Relaxed crystal structures

Zr2Ni2GaSb (I-42d), relaxed in r2SCAN+rVV10:
{"group": "I-42d", "cell": {"a": 5.986, "c": 11.947}, "sites": [["Zr", "8c", 0, 0, 0.2428], ["Ni", "8d", 0.2496, 0.25, 0.125], ["Ga", "4a", 0, 0, 0], ["Sb", "4b", 0, 0, 0.5]]}

LaNiAs (P63/mmc), relaxed in r2SCAN+rVV10:
{"group": "P6_3/mmc", "cell": {"a": 4.14, "c": 8.203}, "sites": [["La", "2a", 0, 0, 0], ["Ni", "2c", "1/3", "2/3", 0.25], ["As", "2d", "1/3", "2/3", 0.75]]}

LaNiSb (P63/mmc), relaxed in vdW-DF-cx:
{"group": "P6_3/mmc", "cell": {"a": 4.385, "c": 8.308}, "sites": [["La", "2a", 0, 0, 0], ["Ni", "2c", "1/3", "2/3", 0.25], ["Sb", "2d", "1/3", "2/3", 0.75]]}

Li2Ni3Sb2 (R3m), relaxed in r2SCAN+rVV10:
{"group": "R3m", "cell": {"a": 4.162, "c": 20.115}, "sites": [["Li", "3a", 0, 0, 0], ["Li", "3a", 0, 0, 0.485], ["Ni", "3a", 0, 0, 0.1246], ["Ni", "3a", 0, 0, 0.614], ["Ni", "3a", 0, 0, 0.8696], ["Sb", "3a", 0, 0, 0.2487], ["Sb", "3a", 0, 0, 0.7419]]}

Sr3Ni4As4 (Immm), relaxed in r2SCAN+rVV10:
{"group": "Immm", "cell": {"a": 4.114, "b": 4.277, "c": 23.907}, "sites": [["Sr", "2a", 0, 0, 0], ["Sr", "4j", 0.5, 0, 0.1505], ["Ni", "4i", 0, 0, 0.2491], ["Ni", "4j", 0.5, 0, 0.3999], ["As", "4i", 0, 0, 0.4431], ["As", "4j", 0.5, 0, 0.3009]]}

Sr3Ni4As4 (Immm), relaxed in r2SCAN+rVV10:
{"group": "Immm", "cell": {"a": 13.992, "b": 6.648, "c": 4.382}, "sites": [["Sr", "2d", 0.5, 0, 0.5], ["Sr", "4e", 0.1312, 0, 0], ["Ni", "8n", 0.3371, 0.1759, 0], ["As", "4f", 0.2194, 0.5, 0], ["As", "4h", 0, 0.1912, 0.5]]}

Zr2Ni2GaSb (R3m), relaxed in r2SCAN+rVV10:
{"group": "R3m", "cell": {"a": 4.218, "c": 20.805}, "sites": [["Ga", "3a", 0, 0, 0], ["Sb", "3a", 0, 0, 0.5004], ["Zr", "3a", 0, 0, 0.2561], ["Zr", "3a", 0, 0, 0.744], ["Ni", "3a", 0, 0, 0.1241], ["Ni", "3a", 0, 0, 0.6261]]}
